Relaxed crystal structures

La16Mo7TeO48 (Cm), relaxed in HSE06:
{"group": "Cm", "cell": {"a": 16.832, "b": 11.955, "c": 12.738, "beta": 114.96}, "sites": [["La", "2a", 0, 0, 0], ["La", "2a", 0.0059, 0, 0.3016], ["La", "2a", 0.2483, 0, 0.4992], ["La", "2a", 0.2567, 0, 0.8022], ["La", "2a", 0.4992, 0, 0.9995], ["La", "2a", 0.5075, 0, 0.3021], ["La", "2a", 0.7507, 0, 0.4999], ["La", "2a", 0.7572, 0, 0.8011], ["La", "4b", 0.1256, 0.2498, 0.2512], ["La", "4b", 0.1332, 0.2504, 0.5526], ["La", "4b", 0.376, 0.249, 0.7521], ["La", "4b", 0.3825, 0.2501, 0.0532], ["Mo", "2a", 0.023, 0, 0.681], ["Mo", "2a", 0.2723, 0, 0.1807], ["Mo", "2a", 0.7716, 0, 0.1799], ["Mo", "4b", 0.1496, 0.2506, 0.9346], ["Mo", "4b", 0.4004, 0.2491, 0.4362], ["Te", "2a", 0.5201, 0, 0.6768], ["O", "2a", 0.0216, 0, 0.8175], ["O", "2a", 0.1622, 0, 0.081], ["O", "2a", 0.2689, 0, 0.316], ["O", "2a", 0.4077, 0, 0.5723], ["O", "2a", 0.5088, 0, 0.8115], ["O", "2a", 0.6613, 0, 0.0807], ["O", "2a", 0.7691, 0, 0.3157], ["O", "2a", 0.9125, 0, 0.5825], ["O", "4b", 0.0056, 0.1257, 0.1509], ["O", "4b", 0.0058, 0.3742, 0.1506], ["O", "4b", 0.0382, 0.2512, 0.8404], ["O", "4b", 0.085, 0.114, 0.6697], ["O", "4b", 0.0896, 0.3861, 0.6721], ["O", "4b", 0.1291, 0.1243, 0.4009], ["O", "4b", 0.1307, 0.3757, 0.4008], ["O", "4b", 0.1528, 0.2499, 0.0737], ["O", "4b", 0.2099, 0.1365, 0.9195], ["O", "4b", 0.2098, 0.3651, 0.9202], ["O", "4b", 0.2556, 0.1257, 0.6505], ["O", "4b", 0.257, 0.3738, 0.6503], ["O", "4b", 0.2883, 0.2484, 0.3445], ["O", "4b", 0.3341, 0.3858, 0.17], ["O", "4b", 0.3348, 0.1143, 0.1708], ["O", "4b", 0.3794, 0.1244, 0.902], ["O", "4b", 0.3805, 0.3755, 0.9012], ["O", "4b", 0.4065, 0.2487, 0.5766], ["O", "4b", 0.4586, 0.3645, 0.4193], ["O", "4b", 0.4618, 0.1361, 0.4208]]}

La15Mo8SbO48 (Cm), relaxed in HSE06:
{"group": "Cm", "cell": {"a": 16.782, "b": 11.919, "c": 12.769, "beta": 115.25}, "sites": [["La", "2a", 0, 0, 0], ["La", "2a", 0.0023, 0, 0.2985], ["La", "2a", 0.2481, 0, 0.4978], ["La", "2a", 0.2536, 0, 0.7977], ["La", "2a", 0.4984, 0, 0.9975], ["La", "2a", 0.5031, 0, 0.2974], ["La", "2a", 0.7478, 0, 0.4952], ["La", "4b", 0.1188, 0.2492, 0.244], ["La", "4b", 0.1264, 0.2501, 0.5478], ["La", "4b", 0.3742, 0.2465, 0.7428], ["La", "4b", 0.3735, 0.2514, 0.0438], ["Mo", "2a", 0.0223, 0, 0.6821], ["Mo", "2a", 0.2724, 0, 0.1828], ["Mo", "2a", 0.5265, 0, 0.6888], ["Mo", "2a", 0.7743, 0, 0.1862], ["Mo", "4b", 0.1421, 0.2409, 0.928], ["Mo", "4b", 0.3902, 0.2491, 0.4209], ["Sb", "2a", 0.7724, 0, 0.7893], ["O", "2a", 0.0257, 0, 0.821], ["O", "2a", 0.16, 0, 0.0923], ["O", "2a", 0.2783, 0, 0.3231], ["O", "2a", 0.4106, 0, 0.6118], ["O", "2a", 0.5424, 0, 0.8339], ["O", "2a", 0.6603, 0, 0.0995], ["O", "2a", 0.7843, 0, 0.3281], ["O", "2a", 0.9106, 0, 0.5872], ["O", "4b", 0.034, 0.2525, 0.8187], ["O", "4b", 0.0738, 0.3823, 0.6552], ["O", "4b", 0.0828, 0.1141, 0.6666], ["O", "4b", 0.1264, 0.124, 0.3953], ["O", "4b", 0.1281, 0.2348, 0.0567], ["O", "4b", 0.1277, 0.3755, 0.3984], ["O", "4b", 0.205, 0.1267, 0.9166], ["O", "4b", 0.2126, 0.3506, 0.9375], ["O", "4b", 0.2501, 0.128, 0.6452], ["O", "4b", 0.2582, 0.3827, 0.6543], ["O", "4b", 0.2809, 0.2532, 0.3162], ["O", "4b", 0.3311, 0.1148, 0.1643], ["O", "4b", 0.335, 0.3861, 0.1713], ["O", "4b", 0.3745, 0.3833, 0.8854], ["O", "4b", 0.3779, 0.1261, 0.8947], ["O", "4b", 0.3806, 0.2485, 0.5523], ["O", "4b", 0.4501, 0.1322, 0.4116], ["O", "4b", 0.4594, 0.3599, 0.4191], ["O", "4b", 0.4975, 0.3748, 0.1436], ["O", "4b", 0.4997, 0.1258, 0.1464]]}

La15InMo8O48 (Cm), relaxed in HSE06:
{"group": "Cm", "cell": {"a": 16.836, "b": 11.983, "c": 12.419, "beta": 112.5}, "sites": [["La", "2a", 0, 0, 0], ["La", "2a", 0.0092, 0, 0.3078], ["La", "2a", 0.2472, 0, 0.5042], ["La", "2a", 0.4963, 0, 0.9963], ["La", "2a", 0.511, 0, 0.3063], ["La", "2a", 0.7458, 0, 0.499], ["La", "2a", 0.7605, 0, 0.8098], ["La", "4b", 0.1206, 0.2477, 0.242], ["La", "4b", 0.1322, 0.2494, 0.5563], ["La", "4b", 0.3695, 0.2491, 0.745], ["La", "4b", 0.3818, 0.25, 0.0533], ["In", "2a", 0.2714, 0, 0.8063], ["Mo", "2a", 0.0134, 0, 0.6754], ["Mo", "2a", 0.271, 0, 0.186], ["Mo", "2a", 0.5182, 0, 0.6808], ["Mo", "2a", 0.7645, 0, 0.1726], ["Mo", "4b", 0.1401, 0.2327, 0.9083], ["Mo", "4b", 0.3843, 0.2497, 0.4141], ["O", "2a", 0.0318, 0, 0.8248], ["O", "2a", 0.1584, 0, 0.1186], ["O", "2a", 0.2931, 0, 0.3357], ["O", "2a", 0.4056, 0, 0.6101], ["O", "2a", 0.5392, 0, 0.8294], ["O", "2a", 0.6548, 0, 0.0843], ["O", "2a", 0.7688, 0, 0.3156], ["O", "2a", 0.9009, 0, 0.6054], ["O", "4b", 0.0013, 0.1262, 0.1522], ["O", "4b", 0.0037, 0.3732, 0.1482], ["O", "4b", 0.0313, 0.2476, 0.8178], ["O", "4b", 0.0579, 0.1169, 0.6362], ["O", "4b", 0.0696, 0.3851, 0.6493], ["O", "4b", 0.1291, 0.375, 0.3992], ["O", "4b", 0.1296, 0.1241, 0.4012], ["O", "4b", 0.1386, 0.2273, 0.0484], ["O", "4b", 0.1951, 0.1181, 0.8793], ["O", "4b", 0.2035, 0.3471, 0.9011], ["O", "4b", 0.2496, 0.1206, 0.6609], ["O", "4b", 0.2511, 0.373, 0.6537], ["O", "4b", 0.2779, 0.2447, 0.3137], ["O", "4b", 0.3196, 0.3851, 0.1484], ["O", "4b", 0.3215, 0.1141, 0.1507], ["O", "4b", 0.3751, 0.2467, 0.5501], ["O", "4b", 0.3757, 0.1206, 0.8975], ["O", "4b", 0.3813, 0.376, 0.9004], ["O", "4b", 0.4371, 0.3703, 0.398], ["O", "4b", 0.451, 0.1412, 0.4026]]}

La15BiMo8O48 (Cm), relaxed in HSE06:
{"group": "Cm", "cell": {"a": 16.795, "b": 11.955, "c": 12.727, "beta": 114.85}, "sites": [["La", "2a", 0, 0, 0], ["La", "2a", 0.0041, 0, 0.3001], ["La", "2a", 0.2479, 0, 0.4984], ["La", "2a", 0.2543, 0, 0.7999], ["La", "2a", 0.4983, 0, 0.9982], ["La", "2a", 0.5045, 0, 0.2997], ["La", "2a", 0.7477, 0, 0.4973], ["La", "4b", 0.1208, 0.2498, 0.2461], ["La", "4b", 0.1286, 0.2499, 0.5499], ["La", "4b", 0.3736, 0.2474, 0.7453], ["La", "4b", 0.3771, 0.2508, 0.0477], ["Bi", "2a", 0.7667, 0, 0.797], ["Mo", "2a", 0.0211, 0, 0.6806], ["Mo", "2a", 0.2721, 0, 0.1823], ["Mo", "2a", 0.524, 0, 0.6858], ["Mo", "2a", 0.7726, 0, 0.183], ["Mo", "4b", 0.1441, 0.2457, 0.9281], ["Mo", "4b", 0.3924, 0.2494, 0.4243], ["O", "2a", 0.023, 0, 0.819], ["O", "2a", 0.16, 0, 0.0913], ["O", "2a", 0.2774, 0, 0.3224], ["O", "2a", 0.4097, 0, 0.6031], ["O", "2a", 0.5359, 0, 0.8293], ["O", "2a", 0.6604, 0, 0.0917], ["O", "2a", 0.778, 0, 0.3232], ["O", "2a", 0.91, 0, 0.5852], ["O", "4b", 0.0005, 0.1256, 0.1462], ["O", "4b", 0.0014, 0.3741, 0.1478], ["O", "4b", 0.0342, 0.2516, 0.8257], ["O", "4b", 0.0761, 0.3835, 0.6589], ["O", "4b", 0.0817, 0.1142, 0.6659], ["O", "4b", 0.1274, 0.124, 0.3971], ["O", "4b", 0.128, 0.3757, 0.3989], ["O", "4b", 0.138, 0.2444, 0.0624], ["O", "4b", 0.2044, 0.1294, 0.9166], ["O", "4b", 0.2114, 0.3554, 0.9248], ["O", "4b", 0.2513, 0.1269, 0.6474], ["O", "4b", 0.2555, 0.3775, 0.6517], ["O", "4b", 0.2826, 0.2517, 0.3235], ["O", "4b", 0.3313, 0.1144, 0.1649], ["O", "4b", 0.3332, 0.386, 0.1683], ["O", "4b", 0.3774, 0.3793, 0.8928], ["O", "4b", 0.378, 0.1251, 0.8969], ["O", "4b", 0.3871, 0.2495, 0.5587], ["O", "4b", 0.4525, 0.1333, 0.4134], ["O", "4b", 0.458, 0.3616, 0.4169]]}

La16Mo7O44(SeO4) (Cm), relaxed in HSE06:
{"group": "Cm", "cell": {"a": 17.905, "b": 11.955, "c": 11.45, "beta": 109.56}, "sites": [["La", "2a", 0, 0, 0], ["La", "2a", 0.0248, 0, 0.3465], ["La", "2a", 0.2484, 0, 0.4992], ["La", "2a", 0.2743, 0, 0.8408], ["La", "2a", 0.4976, 0, 0.9989], ["La", "2a", 0.5261, 0, 0.3417], ["La", "2a", 0.7485, 0, 0.5019], ["La", "2a", 0.7767, 0, 0.8437], ["La", "4b", 0.1227, 0.2484, 0.2504], ["La", "4b", 0.1497, 0.2495, 0.5926], ["La", "4b", 0.3735, 0.2513, 0.7478], ["La", "4b", 0.4004, 0.2505, 0.0909], ["Mo", "2a", 0.2747, 0, 0.2049], ["Mo", "2a", 0.5262, 0, 0.7068], ["Mo", "2a", 0.7773, 0, 0.2116], ["Mo", "4b", 0.15, 0.2523, 0.9557], ["Mo", "4b", 0.3988, 0.2491, 0.4529], ["Se", "2a", 0.0277, 0, 0.7108], ["O", "2a", 0.0116, 0, 0.5623], ["O", "2a", 0.1243, 0, 0.7758], ["O", "2a", 0.2544, 0, 0.0446], ["O", "2a", 0.3781, 0, 0.2698], ["O", "2a", 0.5111, 0, 0.5479], ["O", "2a", 0.629, 0, 0.7779], ["O", "2a", 0.7693, 0, 0.0547], ["O", "2a", 0.8789, 0, 0.2939], ["O", "4b", 0.0021, 0.2493, 0.5165], ["O", "4b", 0.0094, 0.1229, 0.1754], ["O", "4b", 0.0107, 0.3751, 0.1712], ["O", "4b", 0.1088, 0.1417, 0.0163], ["O", "4b", 0.1121, 0.3698, 0.0087], ["O", "4b", 0.1314, 0.2502, 0.796], ["O", "4b", 0.1352, 0.125, 0.4232], ["O", "4b", 0.1356, 0.374, 0.4231], ["O", "4b", 0.2338, 0.3857, 0.261], ["O", "4b", 0.2352, 0.1139, 0.2622], ["O", "4b", 0.2532, 0.2507, 0.0218], ["O", "4b", 0.2603, 0.3757, 0.674], ["O", "4b", 0.2611, 0.1248, 0.6719], ["O", "4b", 0.3585, 0.36, 0.514], ["O", "4b", 0.3615, 0.1323, 0.5086], ["O", "4b", 0.3786, 0.2512, 0.2926], ["O", "4b", 0.3846, 0.1254, 0.9208], ["O", "4b", 0.3875, 0.3738, 0.9207], ["O", "4b", 0.4851, 0.1146, 0.7605], ["O", "4b", 0.4892, 0.3931, 0.7608]]}

La16Mo7O44(SO4) (Cm), relaxed in HSE06:
{"group": "Cm", "cell": {"a": 17.814, "b": 11.956, "c": 11.429, "beta": 109.3}, "sites": [["La", "2a", 0, 0, 0], ["La", "2a", 0.0219, 0, 0.3511], ["La", "2a", 0.2462, 0, 0.5061], ["La", "2a", 0.2751, 0, 0.8474], ["La", "2a", 0.4973, 0, 0.0112], ["La", "2a", 0.5271, 0, 0.3541], ["La", "2a", 0.7513, 0, 0.5118], ["La", "2a", 0.7753, 0, 0.8524], ["La", "4b", 0.1233, 0.2488, 0.2614], ["La", "4b", 0.1495, 0.2472, 0.6045], ["La", "4b", 0.3747, 0.2505, 0.7582], ["La", "4b", 0.4016, 0.2535, 0.0999], ["Mo", "2a", 0.2451, 0, 0.1363], ["Mo", "2a", 0.4976, 0, 0.6467], ["Mo", "2a", 0.7503, 0, 0.149], ["Mo", "4b", 0.1262, 0.2512, 0.9012], ["Mo", "4b", 0.374, 0.2456, 0.3961], ["S", "2a", 0.9945, 0, 0.6354], ["O", "2a", 0.008, 0, 0.7693], ["O", "2a", 0.1452, 0, 0.0422], ["O", "2a", 0.2443, 0, 0.2897], ["O", "2a", 0.3944, 0, 0.5771], ["O", "2a", 0.5128, 0, 0.8056], ["O", "2a", 0.6462, 0, 0.0906], ["O", "2a", 0.7753, 0, 0.3102], ["O", "2a", 0.9074, 0, 0.5708], ["O", "4b", 0.0126, 0.3744, 0.1817], ["O", "4b", 0.0153, 0.1217, 0.1729], ["O", "4b", 0.0225, 0.2472, 0.841], ["O", "4b", 0.0307, 0.0987, 0.5957], ["O", "4b", 0.0388, 0.385, 0.593], ["O", "4b", 0.1342, 0.1261, 0.4321], ["O", "4b", 0.1401, 0.3747, 0.4316], ["O", "4b", 0.1482, 0.2474, 0.0619], ["O", "4b", 0.1612, 0.3704, 0.8461], ["O", "4b", 0.1672, 0.1434, 0.8359], ["O", "4b", 0.2633, 0.1241, 0.6756], ["O", "4b", 0.2628, 0.3751, 0.6797], ["O", "4b", 0.2704, 0.2489, 0.3312], ["O", "4b", 0.2887, 0.3864, 0.089], ["O", "4b", 0.2917, 0.1144, 0.093], ["O", "4b", 0.3881, 0.126, 0.9275], ["O", "4b", 0.389, 0.3758, 0.9267], ["O", "4b", 0.393, 0.2508, 0.5558], ["O", "4b", 0.41, 0.1243, 0.348], ["O", "4b", 0.4172, 0.352, 0.3312]]}

La16WMo7O48 (Cm), relaxed in HSE06:
{"group": "Cm", "cell": {"a": 16.815, "b": 11.975, "c": 12.718, "beta": 114.72}, "sites": [["La", "2a", 0, 0, 0], ["La", "2a", 0.0072, 0, 0.3021], ["La", "2a", 0.2495, 0, 0.4996], ["La", "2a", 0.2572, 0, 0.8023], ["La", "2a", 0.4997, 0, 0.0001], ["La", "2a", 0.5073, 0, 0.3023], ["La", "2a", 0.7499, 0, 0.4999], ["La", "2a", 0.7579, 0, 0.8025], ["La", "4b", 0.1249, 0.25, 0.2501], ["La", "4b", 0.1325, 0.2499, 0.5524], ["La", "4b", 0.3749, 0.25, 0.7502], ["La", "4b", 0.3824, 0.25, 0.0525], ["W", "2a", 0.5222, 0, 0.6804], ["Mo", "2a", 0.0226, 0, 0.6809], ["Mo", "2a", 0.2724, 0, 0.1806], ["Mo", "2a", 0.7726, 0, 0.1811], ["Mo", "4b", 0.1479, 0.2502, 0.9316], ["Mo", "4b", 0.398, 0.2499, 0.4319], ["O", "2a", 0.0228, 0, 0.8185], ["O", "2a", 0.1618, 0, 0.0837], ["O", "2a", 0.272, 0, 0.3179], ["O", "2a", 0.4104, 0, 0.583], ["O", "2a", 0.5226, 0, 0.8194], ["O", "2a", 0.6618, 0, 0.0852], ["O", "2a", 0.7733, 0, 0.3189], ["O", "2a", 0.9119, 0, 0.5844], ["O", "4b", 0.0053, 0.1258, 0.1503], ["O", "4b", 0.0052, 0.3741, 0.1505], ["O", "4b", 0.0369, 0.2501, 0.8361], ["O", "4b", 0.0838, 0.1141, 0.668], ["O", "4b", 0.0838, 0.3848, 0.6675], ["O", "4b", 0.1299, 0.1242, 0.4002], ["O", "4b", 0.1302, 0.3758, 0.4005], ["O", "4b", 0.1492, 0.25, 0.0698], ["O", "4b", 0.2089, 0.1362, 0.9178], ["O", "4b", 0.2085, 0.3645, 0.9178], ["O", "4b", 0.2552, 0.1258, 0.6504], ["O", "4b", 0.2555, 0.3742, 0.6505], ["O", "4b", 0.287, 0.25, 0.3367], ["O", "4b", 0.3337, 0.1142, 0.168], ["O", "4b", 0.3337, 0.3859, 0.168], ["O", "4b", 0.3801, 0.1242, 0.9006], ["O", "4b", 0.3803, 0.3758, 0.9005], ["O", "4b", 0.3997, 0.2499, 0.5702], ["O", "4b", 0.4587, 0.1356, 0.418], ["O", "4b", 0.4588, 0.3639, 0.4178]]}

La15ScMo8O48 (Cm), relaxed in HSE06:
{"group": "Cm", "cell": {"a": 16.809, "b": 11.942, "c": 12.437, "beta": 112.78}, "sites": [["La", "2a", 0, 0, 0], ["La", "2a", 0.0076, 0, 0.3065], ["La", "2a", 0.2473, 0, 0.5058], ["La", "2a", 0.4948, 0, 0.9944], ["La", "2a", 0.5099, 0, 0.3047], ["La", "2a", 0.7456, 0, 0.4984], ["La", "2a", 0.7596, 0, 0.8085], ["La", "4b", 0.1198, 0.2472, 0.2409], ["La", "4b", 0.1312, 0.2493, 0.5549], ["La", "4b", 0.3686, 0.2471, 0.7443], ["La", "4b", 0.3796, 0.2498, 0.0511], ["Sc", "2a", 0.2719, 0, 0.8054], ["Mo", "2a", 0.0139, 0, 0.6768], ["Mo", "2a", 0.2718, 0, 0.1894], ["Mo", "2a", 0.5194, 0, 0.6824], ["Mo", "2a", 0.7644, 0, 0.1729], ["Mo", "4b", 0.1401, 0.232, 0.9079], ["Mo", "4b", 0.3843, 0.2496, 0.4145], ["O", "2a", 0.0334, 0, 0.8265], ["O", "2a", 0.1585, 0, 0.1256], ["O", "2a", 0.2973, 0, 0.3397], ["O", "2a", 0.4064, 0, 0.6118], ["O", "2a", 0.5409, 0, 0.831], ["O", "2a", 0.6545, 0, 0.0837], ["O", "2a", 0.768, 0, 0.3153], ["O", "2a", 0.901, 0, 0.6072], ["O", "4b", 0.0023, 0.373, 0.1463], ["O", "4b", 0.0309, 0.2483, 0.8164], ["O", "4b", 0.0583, 0.1171, 0.6372], ["O", "4b", 0.0713, 0.3849, 0.6515], ["O", "4b", 0.1287, 0.1241, 0.4006], ["O", "4b", 0.1286, 0.375, 0.3978], ["O", "4b", 0.1377, 0.2245, 0.0472], ["O", "4b", 0.1958, 0.1182, 0.8786], ["O", "4b", 0.2049, 0.3468, 0.9039], ["O", "4b", 0.2504, 0.1174, 0.663], ["O", "4b", 0.2503, 0.3723, 0.6526], ["O", "4b", 0.2777, 0.2436, 0.3129], ["O", "4b", 0.3203, 0.3847, 0.1501], ["O", "4b", 0.3217, 0.1141, 0.1522], ["O", "4b", 0.3727, 0.1165, 0.8935], ["O", "4b", 0.3742, 0.2459, 0.5497], ["O", "4b", 0.3807, 0.3754, 0.8995], ["O", "4b", 0.4363, 0.3716, 0.3997], ["O", "4b", 0.4532, 0.1426, 0.4045], ["O", "4b", 0.4997, 0.3736, 0.151]]}

La15YMo8O48 (Cm), relaxed in HSE06:
{"group": "Cm", "cell": {"a": 16.823, "b": 11.97, "c": 12.575, "beta": 113.77}, "sites": [["La", "2a", 0, 0, 0], ["La", "2a", 0.0088, 0, 0.3057], ["La", "2a", 0.249, 0, 0.5046], ["La", "2a", 0.4991, 0, 0.9993], ["La", "2a", 0.5088, 0, 0.3044], ["La", "2a", 0.7477, 0, 0.5002], ["La", "2a", 0.7589, 0, 0.8064], ["La", "4b", 0.124, 0.2491, 0.248], ["La", "4b", 0.1325, 0.2489, 0.5557], ["La", "4b", 0.3723, 0.2486, 0.7492], ["La", "4b", 0.3831, 0.2503, 0.0542], ["Y", "2a", 0.2665, 0, 0.8084], ["Mo", "2a", 0.0176, 0, 0.6778], ["Mo", "2a", 0.2718, 0, 0.1818], ["Mo", "2a", 0.5212, 0, 0.6816], ["Mo", "2a", 0.7704, 0, 0.1788], ["Mo", "4b", 0.145, 0.2409, 0.922], ["Mo", "4b", 0.3925, 0.249, 0.4252], ["O", "2a", 0.0238, 0, 0.8203], ["O", "2a", 0.1608, 0, 0.0925], ["O", "2a", 0.2777, 0, 0.3238], ["O", "2a", 0.4093, 0, 0.5961], ["O", "2a", 0.5307, 0, 0.8249], ["O", "2a", 0.6603, 0, 0.0852], ["O", "2a", 0.7726, 0, 0.3189], ["O", "2a", 0.9062, 0, 0.5894], ["O", "4b", 0.0047, 0.126, 0.1521], ["O", "4b", 0.0055, 0.3735, 0.1502], ["O", "4b", 0.0345, 0.2498, 0.8306], ["O", "4b", 0.0717, 0.116, 0.6543], ["O", "4b", 0.0786, 0.3853, 0.6614], ["O", "4b", 0.1293, 0.3753, 0.4006], ["O", "4b", 0.1308, 0.1241, 0.4025], ["O", "4b", 0.1471, 0.2391, 0.062], ["O", "4b", 0.2009, 0.125, 0.8985], ["O", "4b", 0.2079, 0.3546, 0.9113], ["O", "4b", 0.2531, 0.1221, 0.6589], ["O", "4b", 0.2537, 0.3733, 0.6527], ["O", "4b", 0.2836, 0.249, 0.3269], ["O", "4b", 0.3294, 0.3856, 0.1613], ["O", "4b", 0.3298, 0.1143, 0.1613], ["O", "4b", 0.3779, 0.1207, 0.9], ["O", "4b", 0.3808, 0.3756, 0.9015], ["O", "4b", 0.3887, 0.2485, 0.5622], ["O", "4b", 0.4522, 0.364, 0.4106], ["O", "4b", 0.4537, 0.1347, 0.4128]]}

La15Mo8SbO48 (Cm), relaxed in HSEsol:
{"group": "Cm", "cell": {"a": 16.648, "b": 11.74, "c": 12.719, "beta": 115.77}, "sites": [["La", "2a", 0, 0, 0], ["La", "2a", 0.0012, 0, 0.2968], ["La", "2a", 0.2486, 0, 0.4975], ["La", "2a", 0.2526, 0, 0.7956], ["La", "2a", 0.4991, 0, 0.9967], ["La", "2a", 0.5012, 0, 0.2945], ["La", "2a", 0.7479, 0, 0.4946], ["La", "4b", 0.1185, 0.2493, 0.2421], ["La", "4b", 0.1239, 0.2502, 0.5446], ["La", "4b", 0.3712, 0.2508, 0.0407], ["La", "4b", 0.3736, 0.2465, 0.7408], ["Mo", "2a", 0.0252, 0, 0.687], ["Mo", "2a", 0.2742, 0, 0.1851], ["Mo", "2a", 0.5284, 0, 0.6922], ["Mo", "2a", 0.7769, 0, 0.1907], ["Mo", "4b", 0.1412, 0.2409, 0.9267], ["Mo", "4b", 0.3895, 0.2497, 0.4196], ["Sb", "2a", 0.7696, 0, 0.7871], ["O", "2a", 0.0336, 0, 0.8286], ["O", "2a", 0.1609, 0, 0.093], ["O", "2a", 0.2809, 0, 0.3259], ["O", "2a", 0.4111, 0, 0.617], ["O", "2a", 0.5473, 0, 0.8387], ["O", "2a", 0.661, 0, 0.1082], ["O", "2a", 0.7926, 0, 0.3353], ["O", "2a", 0.9114, 0, 0.5951], ["O", "4b", 0.0337, 0.2519, 0.8119], ["O", "4b", 0.0748, 0.3811, 0.6569], ["O", "4b", 0.0859, 0.1148, 0.6705], ["O", "4b", 0.1218, 0.2322, 0.0514], ["O", "4b", 0.1259, 0.1244, 0.3933], ["O", "4b", 0.127, 0.3756, 0.3959], ["O", "4b", 0.2099, 0.1289, 0.9205], ["O", "4b", 0.2116, 0.3542, 0.9424], ["O", "4b", 0.249, 0.1279, 0.6436], ["O", "4b", 0.2558, 0.3827, 0.6525], ["O", "4b", 0.2805, 0.2541, 0.3095], ["O", "4b", 0.3341, 0.1157, 0.1679], ["O", "4b", 0.3377, 0.3853, 0.1743], ["O", "4b", 0.3727, 0.383, 0.8834], ["O", "4b", 0.3752, 0.2484, 0.5477], ["O", "4b", 0.3779, 0.1262, 0.8924], ["O", "4b", 0.452, 0.132, 0.4146], ["O", "4b", 0.4618, 0.3613, 0.4239], ["O", "4b", 0.4966, 0.3751, 0.1424], ["O", "4b", 0.4983, 0.1258, 0.1441]]}

La16Mo7TeO48 (Cm), relaxed in HSEsol:
{"group": "Cm", "cell": {"a": 16.704, "b": 11.787, "c": 12.694, "beta": 115.59}, "sites": [["La", "2a", 0, 0, 0], ["La", "2a", 0.0033, 0, 0.2998], ["La", "2a", 0.2477, 0, 0.4987], ["La", "2a", 0.2543, 0, 0.8002], ["La", "2a", 0.499, 0, 0.9986], ["La", "2a", 0.5051, 0, 0.2999], ["La", "2a", 0.7503, 0, 0.4997], ["La", "2a", 0.7553, 0, 0.7999], ["La", "4b", 0.1259, 0.2498, 0.2522], ["La", "4b", 0.1313, 0.2506, 0.5516], ["La", "4b", 0.3763, 0.2487, 0.753], ["La", "4b", 0.3808, 0.2501, 0.052], ["Mo", "2a", 0.023, 0, 0.6816], ["Mo", "2a", 0.2722, 0, 0.181], ["Mo", "2a", 0.7715, 0, 0.1801], ["Mo", "4b", 0.152, 0.2506, 0.939], ["Mo", "4b", 0.4027, 0.2487, 0.4406], ["Te", "2a", 0.5191, 0, 0.6759], ["O", "2a", 0.0179, 0, 0.8158], ["O", "2a", 0.1625, 0, 0.0752], ["O", "2a", 0.2639, 0, 0.3131], ["O", "2a", 0.407, 0, 0.5652], ["O", "2a", 0.5022, 0, 0.8066], ["O", "2a", 0.6614, 0, 0.0747], ["O", "2a", 0.7645, 0, 0.3131], ["O", "2a", 0.9126, 0, 0.5778], ["O", "4b", 0.0049, 0.1255, 0.1501], ["O", "4b", 0.0053, 0.3744, 0.1495], ["O", "4b", 0.0392, 0.2519, 0.8443], ["O", "4b", 0.0879, 0.1148, 0.6755], ["O", "4b", 0.0915, 0.3855, 0.6771], ["O", "4b", 0.1277, 0.1245, 0.4004], ["O", "4b", 0.1296, 0.3756, 0.4002], ["O", "4b", 0.157, 0.2499, 0.079], ["O", "4b", 0.213, 0.1354, 0.9246], ["O", "4b", 0.2138, 0.3655, 0.9256], ["O", "4b", 0.2549, 0.1255, 0.6496], ["O", "4b", 0.2563, 0.3739, 0.6497], ["O", "4b", 0.2892, 0.2481, 0.3486], ["O", "4b", 0.337, 0.3851, 0.1758], ["O", "4b", 0.3377, 0.115, 0.1766], ["O", "4b", 0.3783, 0.1245, 0.9014], ["O", "4b", 0.3799, 0.3753, 0.9008], ["O", "4b", 0.4108, 0.248, 0.5821], ["O", "4b", 0.4616, 0.3652, 0.4248], ["O", "4b", 0.4654, 0.1353, 0.4259]]}
